Relaxed point defects in K3Er4Cu5Te10 (Pmn21)

Each is one defect in a periodic cell, named by the atoms that it adds and removes. Nearby atoms may have rearranged, and its site needn't be the most stable one. Unless it was free, the lattice is the bulk crystal's, which may come from another functional.

One interstitial H atom (Cu20Er16HK12Te40, charge +1), loosely relaxed in r2SCAN+rVV10:
89
Lattice="8.548 0 0 0 16.411 0 0 0 17.5061" pbc="T T T"
K 4.269 1.274 0.078
K 8.53 1.273 0.083
Cu 6.414 6.629 0.115
Te 2.125 10.858 0.929
Te 6.37 10.903 0.904
Te 4.265 14.42 1.071
Te 8.544 14.414 1.071
H 1.676 6.087 1.384
Er 4.331 8.94 1.841
Er 8.445 8.995 1.859
Cu 2.136 13.25 2.065
Cu 6.406 13.274 2.062
Te 6.392 6.911 2.721
Te 2.107 7.005 2.832
Te 6.393 1.245 2.918
Te 2.123 1.268 2.917
K 4.289 4.075 3.012
K 8.488 4.045 3.052
Cu 2.128 11.18 3.51
Cu 6.395 11.18 3.506
Er 4.252 15.792 3.743
Er 8.538 15.793 3.741
Te 4.249 10.083 4.621
Te 8.537 10.111 4.632
Te 6.389 13.643 4.634
Te 2.118 13.651 4.637
Cu 2.138 1.423 5.538
Cu 6.409 1.399 5.538
K 4.315 6.806 5.884
K 8.497 6.833 5.869
Te 2.116 4.011 6.039
Te 6.405 3.987 6.048
Cu 4.247 13.895 6.161
Cu 8.522 13.899 6.159
Te -0.001 0.222 6.597
Te 4.269 0.221 6.595
Er 2.123 11.238 6.576
Er 6.396 11.238 6.576
Er 4.258 2.989 7.845
Er 8.538 2.993 7.846
Te 2.132 8.607 7.827
Te 6.409 8.624 7.84
Te 4.26 12.42 8.333
Te 8.532 12.422 8.33
K 2.129 15.13 8.835
K 6.405 15.131 8.828
Cu 4.26 9.746 8.864
Cu 0.002 9.752 8.862
Te 4.268 5.552 9.677
Te 8.54 5.554 9.676
Te 2.116 1.986 9.839
Te 6.392 1.981 9.835
Er 2.132 7.553 10.613
Er 6.406 7.56 10.608
Cu 4.253 3.165 10.811
Cu 8.52 3.167 10.812
Te 4.266 9.499 11.475
Te 8.545 9.501 11.477
K 6.401 12.287 11.644
K 2.128 12.291 11.681
Te 4.266 15.131 11.673
Te 8.539 15.13 11.672
Cu 0.006 5.216 12.255
Cu 4.271 5.213 12.257
Er 2.126 0.586 12.492
Er 6.404 0.59 12.488
Te 4.272 2.735 13.38
Te 8.542 2.739 13.382
Te 2.139 6.269 13.374
Te 6.413 6.277 13.363
Cu 4.254 14.987 14.295
Cu 8.527 14.987 14.294
K 2.124 9.575 14.498
K 6.41 9.585 14.472
Te 4.272 12.406 14.794
Te 8.541 12.407 14.796
Cu 2.135 2.501 14.879
Cu 6.408 2.515 14.898
Er 4.308 5.162 15.278
Er 8.525 5.174 15.282
Te 6.395 16.196 15.349
Te 2.121 16.19 15.356
Te 4.301 7.811 16.579
Te 8.531 7.815 16.595
Er 2.131 13.42 16.574
Er 6.402 13.453 16.556
Te 2.145 3.975 17.05
Te 6.417 3.978 17.083
Cu 2.159 6.618 17.368

One interstitial H atom (Cu20Er16HK12Te40, charge -1), loosely relaxed in r2SCAN+rVV10:
89
Lattice="8.548 0 0 0 16.411 0 0 0 17.5061" pbc="T T T"
K 4.271 1.289 0.123
K 8.528 1.286 0.118
Cu 2.134 6.671 0.107
Cu 6.409 6.684 0.11
Te 6.402 10.847 0.922
Te 2.129 10.884 0.938
Te 4.29 14.389 1.015
Te 8.521 14.384 1.017
Er 0.014 8.885 1.867
Er 4.244 8.884 1.867
Cu 6.401 13.238 2.045
Cu 2.134 13.362 2.153
Te 2.131 6.899 2.717
Te 6.405 6.973 2.719
H 2.105 15.401 2.838
Te 6.413 1.14 2.937
Te 2.129 1.699 2.938
K 4.408 4.159 2.951
K 8.399 4.157 2.955
Cu 2.132 11.2 3.503
Cu 6.405 11.222 3.514
Er 0.297 15.816 3.638
Er 3.968 15.817 3.638
Te 4.266 10.122 4.628
Te 8.541 10.125 4.626
Te 6.406 13.708 4.617
Te 2.135 13.538 4.814
Cu 6.409 1.447 5.541
Cu 2.136 1.478 5.54
K -0.001 6.852 5.762
K 4.288 6.851 5.764
Te 6.407 4.023 6.065
Te 2.135 4.06 6.128
Cu 4.33 13.902 6.196
Cu 8.487 13.901 6.192
Er 6.405 11.289 6.539
Te 0.009 0.236 6.553
Te 4.263 0.237 6.558
Er 2.132 11.181 6.616
Er 4.274 2.971 7.824
Er 8.54 2.971 7.823
Te 2.138 8.55 7.844
Te 6.412 8.624 7.82
Te 4.276 12.403 8.376
Te 8.534 12.403 8.373
K 2.135 15.127 8.78
K 6.41 15.138 8.794
Cu 0.006 9.724 8.866
Cu 4.268 9.725 8.866
Te 4.276 5.543 9.679
Te 8.542 5.543 9.679
Te 2.129 1.968 9.837
Te 6.403 1.973 9.832
Er 2.135 7.524 10.622
Er 6.408 7.549 10.589
Cu 4.262 3.152 10.81
Cu 8.542 3.152 10.809
Te 4.267 9.477 11.482
Te 8.546 9.476 11.481
K 2.13 12.281 11.641
K 6.405 12.278 11.633
Te 4.267 15.135 11.665
Te 8.543 15.136 11.664
Cu 4.275 5.204 12.256
Cu 8.541 5.205 12.255
Er 2.13 0.592 12.502
Er 6.404 0.591 12.503
Te 4.274 2.731 13.394
Te 8.538 2.731 13.393
Te 2.134 6.259 13.374
Te 6.408 6.268 13.368
Cu 4.258 14.986 14.291
Cu 8.537 14.986 14.291
K 2.127 9.558 14.519
K 6.4 9.558 14.518
Te 4.267 12.396 14.77
Te 8.54 12.396 14.771
Cu 2.132 2.511 14.911
Cu 6.407 2.509 14.931
Er 4.273 5.182 15.313
Er 8.544 5.182 15.312
Te 2.124 16.176 15.361
Te 6.399 16.171 15.355
Te 4.267 7.805 16.58
Te 8.546 7.806 16.58
Er 2.127 13.385 16.595
Er 6.401 13.377 16.573
Te 2.134 4 17.059
Te 6.407 4.004 17.087

Ni in place of one Cu atom (Cu19Er16K12NiTe40, charge +1, atomic moments summing to 1.7 μB), loosely relaxed in r2SCAN+rVV10:
88
Lattice="8.548 0 0 0 16.411 0 0 0 17.5061" pbc="T T T"
K 4.267 1.282 0.1
K 8.541 1.285 0.108
Cu 2.143 6.682 0.1
Cu 6.411 6.682 0.101
Te 2.134 10.869 0.917
Te 6.406 10.868 0.917
Te 4.273 14.426 1.079
Te 8.547 14.425 1.081
Er 4.27 8.87 1.849
Er 8.545 8.871 1.859
Cu 2.139 13.252 2.07
Cu 6.412 13.252 2.07
Te 2.138 6.91 2.701
Te 6.407 6.91 2.702
Te 2.134 1.275 2.938
Te 6.405 1.276 2.939
K 4.27 4.118 2.922
K 8.545 4.119 2.924
Cu 2.132 11.191 3.506
Cu 6.405 11.191 3.506
Er 8.544 15.802 3.749
Er 4.27 15.803 3.752
Te 4.27 10.131 4.616
Te 8.545 10.132 4.62
Te 2.134 13.665 4.65
Te 6.405 13.663 4.651
Cu 2.137 1.411 5.559
Cu 6.411 1.412 5.561
K 0.013 6.834 5.741
K 4.286 6.833 5.737
Te 2.133 4 6.051
Te 6.42 4 6.054
Cu 4.267 13.891 6.182
Cu 8.542 13.886 6.177
Te 0 0.22 6.612
Te 4.274 0.225 6.616
Er 2.132 11.228 6.557
Er 6.409 11.228 6.559
Er 0.003 2.964 7.821
Er 4.276 2.997 7.826
Te 2.146 8.588 7.829
Te 6.417 8.586 7.829
Te 4.268 12.399 8.346
Te 8.545 12.403 8.342
K 2.137 15.112 8.839
K 6.409 15.111 8.838
Cu 0.008 9.728 8.868
Cu 4.283 9.725 8.886
Te 4.281 5.553 9.693
Te 2.147 1.975 9.827
Te 6.404 1.974 9.825
Te 0.002 5.522 9.762
Er 2.158 7.585 10.605
Er 6.394 7.589 10.602
Cu 0.001 3.101 10.816
Cu 4.277 3.156 10.821
Te 0 9.507 11.482
Te 4.28 9.505 11.507
K 2.14 12.318 11.688
K 6.408 12.319 11.682
Te 4.272 15.16 11.686
Te 8.545 15.17 11.685
Ni 0.005 5.173 12.318
Cu 4.274 5.225 12.271
Er 2.147 0.609 12.497
Er 6.395 0.61 12.496
Te 4.273 2.753 13.405
Te 8.546 2.785 13.411
Te 2.114 6.257 13.368
Te 6.441 6.25 13.359
Cu 4.268 15.007 14.309
Cu 8.542 15.011 14.308
K 2.13 9.6 14.516
K 6.421 9.601 14.516
Te 0.002 12.427 14.781
Te 4.276 12.425 14.781
Cu 2.131 2.504 14.945
Cu 6.415 2.504 14.944
Er 4.276 5.151 15.342
Er 0.003 5.173 15.368
Te 2.132 16.204 15.356
Te 6.409 16.205 15.357
Te 4.276 7.803 16.533
Te 0.002 7.815 16.559
Er 2.137 13.415 16.592
Er 6.413 13.416 16.592
Te 2.141 3.995 17.107
Te 6.408 3.996 17.106

Ni in place of one Cu atom (Cu19Er16K12NiTe40, charge +3, atomic moments summing to 1.7 μB), relaxed in r2SCAN+rVV10:
88
Lattice="8.548 0 0 0 16.411 0 0 0 17.5061" pbc="T T T"
K 0 1.293 0.104
K 4.273 1.293 0.107
Cu 2.139 6.69 0.13
Cu 6.416 6.691 0.133
Te 2.141 10.872 0.919
Te 6.405 10.872 0.919
Te 0.007 14.405 1.082
Te 4.281 14.406 1.085
Er 0.001 8.862 1.879
Er 4.274 8.854 1.875
Cu 2.147 13.241 2.052
Cu 6.421 13.24 2.053
Te 2.143 6.909 2.724
Te 6.406 6.911 2.727
Te 2.135 1.265 2.938
Te 6.406 1.264 2.937
K 4.271 4.102 2.94
K 8.546 4.099 2.917
Cu 2.128 11.178 3.499
Cu 6.4 11.177 3.501
Er 4.269 15.813 3.744
Er 8.544 15.816 3.738
Te 4.266 10.099 4.63
Te 8.542 10.134 4.633
Te 2.136 13.653 4.624
Te 6.4 13.653 4.625
Cu 2.138 1.388 5.558
Cu 6.413 1.391 5.558
K 0 6.789 5.746
K 4.257 6.803 5.815
Te 2.13 3.968 6.038
Te 6.401 3.973 6.036
Cu 8.535 13.9 6.146
Cu 4.263 13.898 6.167
Er 2.165 11.257 6.528
Er 6.375 11.257 6.528
Te 0.001 0.198 6.611
Te 4.275 0.199 6.611
Er 4.266 2.959 7.816
Er 8.537 2.973 7.825
Te 2.071 8.637 7.886
Te 6.457 8.629 7.868
Te 4.272 12.417 8.336
Te 8.545 12.418 8.297
Cu 4.269 9.752 8.876
Ni 8.523 9.851 8.867
K 2.147 15.125 8.864
K 6.398 15.125 8.864
Te -0.001 5.53 9.688
Te 4.272 5.518 9.666
Te 2.123 1.99 9.835
Te 6.396 1.99 9.838
Er 2.179 7.46 10.662
Er 6.378 7.469 10.656
Cu 4.253 3.138 10.823
Cu 8.529 3.142 10.828
Te 0.001 9.452 11.406
Te 4.272 9.489 11.473
K 2.16 12.321 11.73
K 6.394 12.321 11.733
Te 0.003 15.148 11.689
Te 4.276 15.157 11.698
Cu 0.01 5.217 12.276
Cu 4.282 5.226 12.263
Er 2.138 0.618 12.502
Er 6.414 0.617 12.503
Te 0.005 2.76 13.411
Te 4.278 2.764 13.406
Te 2.143 6.283 13.4
Te 6.421 6.28 13.399
Cu 0.002 15.003 14.308
Cu 4.277 15.008 14.316
K 2.151 9.6 14.513
K 6.403 9.6 14.512
Te 0.009 12.416 14.769
Te 4.28 12.424 14.781
Cu 2.147 2.515 14.941
Cu 6.418 2.515 14.94
Er 0.009 5.168 15.338
Er 4.284 5.171 15.335
Te 2.137 16.201 15.365
Te 6.414 16.202 15.366
Te 0.001 7.823 16.581
Te 4.276 7.82 16.585
Er 2.143 13.426 16.567
Er 6.418 13.425 16.565
Te 2.148 4.006 17.101
Te 6.418 4.007 17.1

Ni in place of one Cu atom (Cu19Er16K12NiTe40, atomic moments summing to 0.9 μB), relaxed in r2SCAN+rVV10:
88
Lattice="8.548 0 0 0 16.411 0 0 0 17.5061" pbc="T T T"
K 4.268 1.291 0.094
K 8.543 1.294 0.099
Cu 2.14 6.685 0.101
Cu 6.411 6.686 0.101
Te 2.135 10.87 0.921
Te 6.409 10.869 0.922
Te 0 14.429 1.081
Te 4.274 14.429 1.079
Er 4.271 8.863 1.846
Er 8.546 8.862 1.85
Cu 2.138 13.254 2.07
Cu 6.411 13.254 2.071
Te 2.137 6.91 2.71
Te 6.409 6.911 2.71
Te 2.134 1.273 2.937
Te 6.407 1.273 2.937
K 4.271 4.123 2.911
K 8.546 4.124 2.914
Cu 2.132 11.195 3.508
Cu 6.407 11.195 3.509
Er 4.271 15.804 3.756
Er 8.544 15.807 3.759
Te 4.269 10.137 4.615
Te 8.543 10.137 4.618
Te 2.134 13.672 4.651
Te 6.408 13.671 4.652
Cu 2.136 1.415 5.56
Cu 6.41 1.415 5.56
K 0.007 6.84 5.759
K 4.286 6.84 5.753
Te 2.136 4.002 6.053
Te 6.417 4.002 6.053
Cu 4.27 13.897 6.182
Cu 8.545 13.901 6.181
Te 0 0.242 6.622
Te 4.274 0.233 6.618
Er 2.134 11.224 6.563
Er 6.407 11.221 6.565
Er 4.279 3.01 7.838
Te 2.143 8.593 7.83
Te 6.415 8.595 7.834
Er 0.005 3.025 7.851
Te 4.27 12.41 8.34
Te 8.545 12.41 8.337
K 2.138 15.119 8.842
K 6.41 15.12 8.842
Cu 0.005 9.731 8.865
Cu 4.278 9.729 8.87
Te 4.275 5.546 9.673
Te 0.007 5.553 9.736
Te 2.14 1.982 9.83
Te 6.42 1.986 9.833
Er 2.147 7.547 10.613
Er 6.416 7.536 10.621
Cu 0.011 3.153 10.828
Cu 4.279 3.15 10.818
Te 0.004 9.501 11.479
Te 4.276 9.499 11.486
K 2.148 12.3 11.674
K 6.404 12.298 11.669
Te 0.001 15.151 11.686
Te 4.276 15.154 11.688
Cu 4.275 5.206 12.255
Ni 8.524 5.18 12.351
Er 2.14 0.614 12.503
Er 6.41 0.615 12.503
Te 4.277 2.74 13.404
Te 0.004 2.762 13.411
Te 2.131 6.203 13.35
Te 6.403 6.232 13.37
Cu 4.27 14.998 14.312
Cu 8.545 15.003 14.309
K 2.134 9.558 14.482
K 6.411 9.569 14.488
Te 0.004 12.415 14.794
Te 4.273 12.413 14.796
Cu 2.135 2.512 14.943
Cu 6.418 2.513 14.942
Er 4.271 5.172 15.323
Er 8.545 5.178 15.329
Te 2.135 16.191 15.363
Te 6.411 16.192 15.364
Te 4.273 7.815 16.549
Te 0 7.823 16.562
Er 2.136 13.41 16.591
Er 6.412 13.41 16.591
Te 2.142 4.001 17.106
Te 6.403 4.002 17.105

Ni in place of one Cu atom (Cu19Er16K12NiTe40, charge +2, atomic moments summing to 2.4 μB), relaxed in r2SCAN+rVV10:
88
Lattice="8.548 0 0 0 16.411 0 0 0 17.5061" pbc="T T T"
K 4.271 1.289 0.101
K 8.546 1.29 0.099
Cu 2.138 6.681 0.122
Cu 6.413 6.682 0.122
Te 2.144 10.871 0.923
Te 6.4 10.87 0.923
Te 0.005 14.408 1.082
Te 4.28 14.409 1.086
Er 0 8.862 1.87
Er 4.273 8.855 1.866
Cu 2.144 13.245 2.06
Cu 6.419 13.243 2.061
Te 2.147 6.909 2.724
Te 6.404 6.909 2.723
Te 2.133 1.266 2.935
Te 6.403 1.267 2.935
K 4.27 4.104 2.939
K 8.544 4.103 2.913
Cu 2.131 11.187 3.506
Cu 6.401 11.184 3.507
Er 4.268 15.814 3.75
Er 8.542 15.817 3.745
Te 4.267 10.1 4.632
Te 8.543 10.138 4.634
Te 2.135 13.665 4.634
Te 6.401 13.663 4.634
Cu 2.136 1.396 5.557
Cu 6.41 1.396 5.558
K 0.007 6.794 5.728
K 4.268 6.806 5.801
Te 2.136 3.978 6.04
Te 6.402 3.979 6.043
Cu 4.265 13.902 6.175
Cu 8.537 13.901 6.157
Er 2.164 11.259 6.528
Er 6.372 11.257 6.528
Te 0 0.207 6.614
Te 4.273 0.208 6.614
Er 4.269 2.967 7.824
Er 8.543 2.978 7.829
Te 2.079 8.631 7.877
Te 6.457 8.62 7.867
Te 4.267 12.421 8.343
Te 8.544 12.426 8.309
Cu 4.273 9.747 8.873
Ni 8.53 9.843 8.852
K 2.145 15.131 8.86
K 6.398 15.132 8.86
Te 0 5.535 9.682
Te 4.272 5.524 9.666
Te 2.128 1.987 9.838
Te 6.4 1.988 9.839
Er 2.176 7.465 10.658
Er 6.38 7.47 10.655
Cu 4.26 3.143 10.824
Cu 8.536 3.146 10.827
Te 0.003 9.463 11.402
Te 4.273 9.496 11.47
K 2.158 12.319 11.734
K 6.394 12.319 11.734
Te 0.001 15.144 11.686
Te 4.274 15.154 11.695
Cu 0.007 5.216 12.271
Cu 4.282 5.223 12.262
Er 2.138 0.617 12.503
Er 6.412 0.616 12.504
Te 0.004 2.752 13.409
Te 4.278 2.756 13.406
Te 2.139 6.273 13.4
Te 6.419 6.273 13.4
Cu 0.002 15.002 14.308
Cu 4.276 15.006 14.314
K 2.149 9.59 14.52
K 6.401 9.592 14.52
Te 0.006 12.412 14.772
Te 4.279 12.419 14.783
Cu 2.144 2.511 14.938
Cu 6.416 2.511 14.937
Er 0.008 5.163 15.336
Er 4.282 5.168 15.333
Te 2.137 16.195 15.366
Te 6.413 16.194 15.368
Te -0.001 7.813 16.578
Te 4.272 7.814 16.584
Er 2.141 13.42 16.578
Er 6.415 13.417 16.576
Te 2.148 4 17.098
Te 6.418 4 17.096

Ni in place of one Cu atom (Cu19Er16K12NiTe40, charge -1), loosely relaxed in r2SCAN+rVV10:
88
Lattice="8.548 0 0 0 16.411 0 0 0 17.5061" pbc="T T T"
K 0.012 1.308 0.068
K 4.285 1.301 0.067
Cu 2.149 6.69 0.116
Cu 6.421 6.689 0.116
Te 2.141 10.861 0.936
Te 6.415 10.86 0.937
Te 0.008 14.431 1.084
Te 4.282 14.428 1.078
Er 0.006 8.845 1.852
Er 4.279 8.852 1.862
Cu 2.144 13.251 2.074
Cu 6.417 13.25 2.073
Te 2.144 6.907 2.734
Te 6.418 6.908 2.735
Te 2.141 1.271 2.929
Te 6.416 1.27 2.929
K 0.004 4.126 2.884
K 4.279 4.124 2.88
Cu 2.135 11.196 3.522
Cu 6.411 11.194 3.522
Er 0.005 15.808 3.764
Er 4.277 15.803 3.756
Te 0 10.128 4.625
Te 4.273 10.133 4.63
Te 2.139 13.667 4.657
Te 6.415 13.669 4.656
Cu 2.139 1.41 5.552
Cu 6.412 1.413 5.553
K 0.014 6.841 5.796
K 4.281 6.845 5.783
Te 2.139 3.999 6.035
Te 6.408 4.002 6.04
Cu 0.003 13.913 6.189
Cu 4.279 13.904 6.186
Te 0.002 0.244 6.622
Te 4.277 0.233 6.612
Er 2.136 11.202 6.581
Er 6.412 11.206 6.582
Er 0 3.047 7.864
Er 4.269 3.018 7.853
Te 2.143 8.593 7.86
Te 6.415 8.594 7.854
Te 0.003 12.415 8.339
Te 4.273 12.416 8.341
K 2.144 15.129 8.849
Cu 0.003 9.736 8.872
Cu 4.285 9.745 8.87
K 6.415 15.119 8.851
Te 0.014 5.521 9.727
Te 4.275 5.536 9.681
Te 2.13 1.984 9.826
Te 6.409 1.974 9.823
Er 2.102 7.476 10.678
Er 6.454 7.487 10.674
Cu 4.27 3.147 10.828
Cu 8.521 3.156 10.834
Te 0.012 9.519 11.488
Te 4.274 9.476 11.478
K 2.164 12.283 11.661
K 6.398 12.283 11.667
Te 0.013 15.118 11.69
Te 4.292 15.152 11.696
Ni 0.022 5.199 12.341
Cu 4.297 5.208 12.266
Er 2.134 0.622 12.508
Er 6.451 0.629 12.509
Te 4.293 2.72 13.401
Te 0.023 2.76 13.38
Te 2.144 6.216 13.364
Te 6.451 6.215 13.366
Cu 0.013 14.974 14.314
Cu 4.29 14.975 14.316
K 2.151 9.533 14.485
K 6.412 9.525 14.469
Te 0.01 12.382 14.802
Te 4.283 12.384 14.801
Cu 2.142 2.528 14.918
Cu 6.447 2.544 14.919
Er 0.025 5.169 15.258
Er 4.302 5.199 15.28
Te 2.15 16.166 15.366
Te 6.428 16.17 15.367
Te 0.011 7.815 16.576
Te 4.288 7.822 16.58
Er 2.143 13.399 16.587
Er 6.42 13.398 16.585
Te 2.173 4.009 17.081
Te 6.421 4.012 17.088

One Cu vacancy (Cu29Er24K18Te60), relaxed in r2SCAN+rVV10:
131
Lattice="12.822 0 0 25.644 16.411 0 25.644 0 17.5061" pbc="T T T"
K 4.274 1.287 0.098
K 8.548 1.287 0.098
K 12.822 1.26 0.109
Cu 10.686 6.666 0.107
Cu 14.958 6.666 0.107
Cu 19.233 6.668 0.113
Te 19.233 10.864 0.937
Te 23.501 10.876 0.951
Te 27.787 10.876 0.951
Te 25.644 14.41 1.126
Te 29.934 14.438 1.061
Te 34.176 14.438 1.061
Er 17.093 8.868 1.879
Er 21.373 8.868 1.879
Er 25.644 8.879 1.876
Cu 27.838 13.278 2.101
Cu 32.055 13.255 2.069
Cu 36.272 13.278 2.101
Te 14.956 6.905 2.71
Te 19.233 6.903 2.716
Te 23.51 6.905 2.71
Te 6.411 1.243 2.942
Te 10.69 1.268 2.94
Te 14.954 1.268 2.94
K 12.822 4.094 2.978
K 17.098 4.088 2.974
K 21.368 4.088 2.974
Cu 23.506 11.226 3.534
Cu 27.782 11.226 3.534
Cu 32.055 11.194 3.517
Er 34.219 15.772 3.751
Er 38.466 15.791 3.837
Er 42.714 15.772 3.751
Te 25.644 10.143 4.624
Te 29.913 10.143 4.628
Te 34.197 10.143 4.628
Te 32.055 13.663 4.648
Te 36.357 13.688 4.671
Te 40.575 13.688 4.671
Cu 19.233 1.427 5.561
Cu 10.677 1.483 5.558
Cu 14.967 1.483 5.558
K 21.362 6.865 5.772
K 25.644 6.87 5.758
K 29.926 6.865 5.772
Te 19.233 4.017 6.048
Te 23.484 4.07 6.049
Te 27.804 4.07 6.049
Cu 34.207 13.878 6.153
Cu 42.725 13.878 6.153
Te 17.092 0.242 6.605
Te 21.374 0.242 6.605
Te 12.822 0.357 6.62
Er 27.756 11.249 6.592
Er 32.055 11.24 6.56
Er 36.354 11.249 6.592
Er 17.095 3.002 7.834
Er 21.371 3.002 7.834
Er 25.644 3.058 7.813
Te 27.774 8.6 7.85
Te 32.055 8.608 7.843
Te 36.336 8.6 7.85
Te 34.184 12.423 8.337
Te 42.748 12.423 8.337
Te 38.466 12.337 8.386
K 40.539 15.11 8.756
K 44.877 15.141 8.822
K 49.215 15.11 8.756
Cu 29.913 9.742 8.87
Cu 34.197 9.742 8.87
Cu 38.466 9.76 8.939
Te 29.92 5.546 9.7
Te 34.19 5.546 9.7
Te 25.644 5.559 9.708
Te 19.233 1.992 9.843
Te 23.51 1.984 9.83
Te 27.778 1.984 9.83
Er 27.782 7.55 10.632
Er 32.055 7.546 10.633
Er 36.328 7.55 10.632
Cu 21.382 3.153 10.82
Cu 25.644 3.16 10.812
Cu 29.907 3.153 10.82
Te 38.466 9.45 11.547
Te 34.188 9.506 11.479
Te 42.744 9.506 11.479
K 36.363 12.272 11.583
K 40.569 12.272 11.583
K 44.877 12.306 11.691
Te 42.732 15.132 11.674
Te 47.022 15.132 11.674
Te 51.288 15.138 11.688
Cu 29.923 5.21 12.275
Cu 34.187 5.21 12.275
Cu 38.466 5.21 12.279
Er 19.233 0.59 12.498
Er 23.507 0.603 12.494
Er 27.781 0.603 12.494
Te 25.644 2.742 13.393
Te 29.92 2.738 13.397
Te 34.19 2.738 13.397
Te 32.055 6.275 13.385
Te 36.324 6.267 13.385
Te 40.608 6.267 13.385
Cu 47.014 14.997 14.298
Cu 51.288 14.999 14.312
Cu 55.562 14.997 14.298
K 36.326 9.578 14.529
K 40.606 9.578 14.529
K 44.877 9.578 14.529
Te 42.727 12.412 14.795
Te 47.027 12.412 14.795
Te 51.288 12.414 14.798
Cu 27.78 2.513 14.921
Cu 32.055 2.515 14.921
Cu 36.33 2.513 14.921
Er 34.194 5.165 15.319
Er 38.466 5.168 15.317
Er 42.738 5.165 15.319
Te 49.149 16.188 15.36
Te 53.427 16.188 15.36
Te 57.699 16.184 15.358
Te 38.466 7.806 16.584
Te 42.741 7.803 16.587
Te 47.013 7.803 16.587
Er 49.164 13.417 16.611
Er 53.413 13.417 16.611
Er 57.699 13.406 16.579
Te 32.055 3.986 17.091
Te 36.332 3.984 17.09
Te 40.6 3.984 17.09
